Relaxed surfaces of Si6Zr6Se2Te4CsI (Cmcm)

Miller indices refer to the conventional cell with roughly a = 5.2 Å, b = 71.9 Å, c = 5.2 Å. A slab's termination, or an adsorbate's site, needn't be the most stable one. Unless it was free, the lattice is the bulk crystal's, which may come from another functional.

A (061) slab (6 Cs, 6 I, 12 Se, 36 Si, 24 Te and 36 Zr atoms), relaxed in r2SCAN+rVV10:
120
Lattice="5.1685 0 0 -2.5843 39.0698 0 0 0 30.7563" pbc="T T F"
Se 0.047 0.66 8.205
I -0.022 19.258 8.472
Si -1.09 36.735 8.785
Zr 2.635 0.169 8.896
Te 0.03 11.716 8.933
Te 0.028 4.727 8.953
Zr 2.612 5.886 9.172
Te -0.038 24.171 9.165
Te -0.041 31.023 9.17
Si 1.329 8.239 9.458
Si 3.898 8.24 9.457
Zr 2.546 25.217 9.581
Zr 2.614 10.642 9.689
Si -1.325 27.596 9.761
Si 1.246 27.596 9.762
Cs 0.027 15.954 9.873
Zr 2.543 29.987 9.939
Se -0.057 34.859 10.358
Se 2.614 2.291 10.483
Zr 2.524 35.541 10.634
Cs 2.564 20.661 10.677
Si -1.309 37.951 10.863
Si 1.297 37.963 10.893
Zr 0.033 1.346 10.997
Zr 0.027 6.754 11.381
Te 2.616 12.986 11.396
Te 2.536 32.373 11.604
Si 1.342 9.245 11.735
Si 3.886 9.245 11.735
Zr -0.039 26.115 11.693
Te 2.608 5.52 11.928
Zr 0.032 11.722 11.961
Si -1.357 28.609 12.009
Si 1.277 28.609 12.01
Zr -0.043 31.088 12.186
I 2.61 17.109 12.319
Te 2.546 24.734 12.308
Se 0.014 3.389 12.807
Zr -0.033 36.517 12.859
Si -1.29 39.04 13.132
Si 1.301 39.025 13.097
Zr 2.597 2.447 13.291
I -0.025 21.778 13.349
Se 2.552 35.611 13.26
Zr 2.614 7.858 13.805
Te 0.035 14.048 13.752
Te -0.037 33.379 14.005
Si 1.319 10.329 14.077
Si 3.916 10.328 14.078
Zr 2.546 27.214 14.078
Te 0.026 6.661 14.29
Si -1.322 29.707 14.322
Si 1.246 29.708 14.321
Zr 2.619 12.807 14.358
Te -0.037 25.929 14.635
Zr 2.547 32.177 14.599
Cs 0.024 18.284 14.822
Se 2.595 4.447 15.18
Zr 2.579 37.603 15.168
Si 1.297 1.025 15.373
Si 3.871 1.026 15.384
Zr 0.005 3.519 15.588
Se -0.011 36.674 15.576
Cs 2.56 22.837 15.934
Te 2.622 15.192 16.121
Zr 0.037 8.944 16.158
Si 1.338 11.413 16.435
Si 3.906 11.414 16.434
Zr -0.035 28.314 16.398
Te 2.558 34.46 16.466
Zr 0.038 13.907 16.679
Si -1.332 30.793 16.679
Si 1.265 30.792 16.679
Te 2.621 7.742 16.752
Te 2.55 27.073 17.004
Zr -0.029 33.263 16.952
I 2.61 19.343 17.407
Se 0.032 5.51 17.496
Zr -0.013 38.674 17.466
Si 3.875 2.081 17.624
Si 1.283 2.096 17.66
Zr 2.617 4.604 17.897
Se 2.57 37.732 17.949
Te 0.038 16.387 18.448
I -0.025 24.012 18.438
Zr 2.627 10.033 18.57
Si 1.307 12.512 18.746
Si 3.942 12.512 18.747
Zr 2.552 29.399 18.796
Te -0.024 35.601 18.828
Si -1.302 31.876 19.022
Si 1.242 31.876 19.021
Zr 2.624 15.006 19.063
Te 0.049 8.748 19.153
Te -0.032 28.135 19.36
Zr 2.558 34.367 19.375
Zr -0.033 0.706 19.759
Si 1.287 3.158 19.863
Si 3.894 3.17 19.893
Zr 0.061 5.58 20.123
Cs 0.02 20.46 20.08
Se -0.03 38.83 20.274
Se 2.641 6.263 20.398
Zr 0.041 11.134 20.818
Cs 2.557 25.167 20.884
Si 1.338 13.525 20.995
Si 3.91 13.525 20.995
Zr -0.03 30.479 21.067
Zr 0.038 15.904 21.176
Si -1.313 32.881 21.299
Si 1.255 32.882 21.298
Te 2.626 10.098 21.586
Te 2.623 16.95 21.592
Zr -0.028 35.235 21.585
Te 2.554 29.405 21.823
Te 2.557 36.394 21.803
Zr 2.533 1.882 21.86
Si 3.675 4.386 21.971
I 2.606 21.863 22.284
Se -0.047 1.391 22.552
